Relaxed structures: P-62m CaP(10-10) on Amm2 BaTiO3(010)

1 cell of CaP(10-10) on 2 of BaTiO3(010), with [0001] along [001]; the film is strained by +4.2% and −0.4% in the plane and −1.3% along its normal. The learned potential PET-MAD placed the film on the substrate, for up to three pairs of terminations. DFT then relaxed up to 6 Å on each side of the interface, with the rest of the substrate held and the rest of the film rigid, and the same atoms of each slab alone.

The interface (14 Ba, 24 Ca, 42 O, 24 P and 14 Ti atoms), relaxed in r2SCAN+rVV10:
118
Lattice="0 5.6833 0 -7.9432 0 0 0 0 60.48" pbc="T T F"
O -5.959 1.417 7.908
O -1.988 1.417 7.908
Ba -7.94 0.006 8.968
Ba -3.968 0.006 8.968
O -3.977 3.015 9.065
O -0.005 3.015 9.065
Ti -5.948 2.628 9.15
Ti -1.976 2.628 9.15
O -5.961 4.432 10.451
O -1.989 4.432 10.451
O -5.957 1.513 10.571
O -1.985 1.513 10.571
O -3.975 0.065 11.9
O -0.003 0.065 11.9
Ti -5.951 5.599 11.897
Ti -1.98 5.599 11.897
Ba -7.94 2.854 11.95
Ba -3.969 2.854 11.95
O -5.957 4.354 13.314
O -1.986 4.354 13.314
O -5.957 1.513 13.361
O -1.986 1.513 13.361
Ba -3.972 0.007 14.754
Ba 0 0.007 14.754
Ti -5.957 2.783 14.754
Ti -1.986 2.783 14.754
O -3.972 2.919 14.754
O 0 2.919 14.754
O -5.957 1.513 16.148
O -1.986 1.513 16.148
O -5.957 4.354 16.195
O -1.986 4.354 16.195
O -3.972 0.078 17.589
O 0 0.078 17.589
Ba -3.972 2.849 17.589
Ba 0 2.849 17.589
Ti -5.957 5.625 17.589
Ti -1.986 5.625 17.589
O -5.957 1.513 19.029
O -1.986 1.513 19.029
O -5.957 4.354 18.983
O -1.986 4.354 18.983
Ba -3.972 0.007 20.423
Ba 0 0.007 20.423
Ti -5.957 2.783 20.423
Ti -1.986 2.783 20.423
O -3.972 2.919 20.423
O 0 2.919 20.423
O -5.952 1.462 21.86
O -1.991 1.466 21.863
O -5.962 4.317 21.929
O -1.982 4.323 21.925
Ti -1.993 0.018 23.195
Ba -7.94 2.888 23.204
Ba -3.971 2.895 23.222
Ti -5.954 5.673 23.214
O -3.97 0.065 23.326
O -0.002 0.093 23.331
O -5.915 1.528 24.699
O -2.028 1.56 24.753
O -5.975 4.37 24.831
O -1.977 4.375 24.808
Ba -0.028 0.077 26.004
Ti -5.979 2.766 26.004
Ti -1.93 2.897 25.995
Ba -3.953 0.069 26.056
O 0 2.902 26.13
O -4.005 3.107 26.303
O -5.823 1.552 27.512
O -2.183 1.685 27.576
Ca -4.045 2.697 28.622
P -1.561 4.62 28.794
P -1.517 1.12 29
Ca -6.721 0.285 29.121
P -5.523 4.038 30.929
Ca -0.379 2.977 30.97
P -5.5 1.816 31.114
Ca -3.134 5.68 31.05
Ca -6.763 0.068 33.032
P -1.512 1.206 33.139
P -1.521 4.585 33.175
Ca -4.056 2.902 33.342
Ca -0.098 2.903 35.191
P -5.472 1.212 35.339
P -5.488 4.59 35.34
Ca -2.776 0.056 35.491
Ca -7.015 0.074 37.511
P -1.543 1.778 37.512
Ca -4.321 2.904 37.512
P -1.498 4.037 37.511
Ca -2.776 0.057 39.534
P -5.472 1.211 39.685
P -5.488 4.589 39.682
Ca -0.098 2.902 39.833
Ca -4.069 2.903 41.712
P -1.5 1.212 41.86
P -1.516 4.59 41.862
Ca -6.748 0.056 42.012
Ca -3.043 0.074 44.033
P -5.515 1.778 44.033
Ca -0.349 2.904 44.034
P -5.47 4.037 44.033
Ca -6.748 0.057 46.055
P -1.5 1.211 46.206
P -1.517 4.589 46.203
Ca -4.07 2.902 46.354
Ca -0.098 2.903 48.233
P -5.472 1.212 48.382
P -5.488 4.59 48.383
Ca -2.795 0.06 48.516
Ca -7.059 0.062 50.474
P -1.545 1.769 50.637
Ca -4.361 2.902 50.553
P -1.551 4.033 50.632
Ca -3.006 0.06 52.443
P -5.531 1.173 52.618
P -5.533 4.644 52.628
Ca -7.672 2.907 52.654

The strained slab of P-62m CaP(10-10) alone (24 Ca and 24 P atoms), relaxed in r2SCAN+rVV10:
48
Lattice="0 5.6833 0 -7.9432 0 0 0 0 38.4" pbc="T T F"
P -1.536 1.175 7.321
Ca -3.668 2.893 7.302
P -1.533 4.608 7.327
Ca -6.992 0.052 7.532
P -5.485 1.765 9.323
P -5.484 4.022 9.322
Ca -0.396 2.892 9.402
Ca -3.01 0.052 9.474
Ca -6.734 0.052 11.428
P -1.486 1.205 11.626
P -1.489 4.577 11.625
Ca -4.051 2.893 11.714
Ca -0.081 2.895 13.607
P -5.455 1.203 13.756
P -5.471 4.581 13.758
Ca -2.76 0.048 13.908
Ca -6.998 0.066 15.929
P -1.527 1.77 15.929
Ca -4.304 2.895 15.929
P -1.481 4.029 15.928
Ca -2.759 0.049 17.951
P -5.455 1.202 18.102
P -5.472 4.58 18.099
Ca -0.082 2.894 18.25
Ca -4.052 2.895 20.129
P -1.484 1.203 20.277
P -1.5 4.581 20.279
Ca -6.731 0.048 20.429
Ca -3.026 0.066 22.45
P -5.453 4.029 22.45
P -5.498 1.77 22.45
Ca -0.332 2.895 22.451
Ca -6.731 0.049 24.472
P -1.484 1.202 24.623
P -1.5 4.58 24.62
Ca -4.053 2.894 24.771
Ca -0.081 2.895 26.65
P -5.455 1.203 26.799
P -5.471 4.581 26.8
Ca -2.778 0.051 26.933
Ca -7.042 0.053 28.891
Ca -4.344 2.893 28.97
P -1.534 4.025 29.049
P -1.529 1.76 29.054
Ca -2.99 0.051 30.86
P -5.515 1.164 31.035
P -5.517 4.635 31.045
Ca -7.656 2.898 31.072
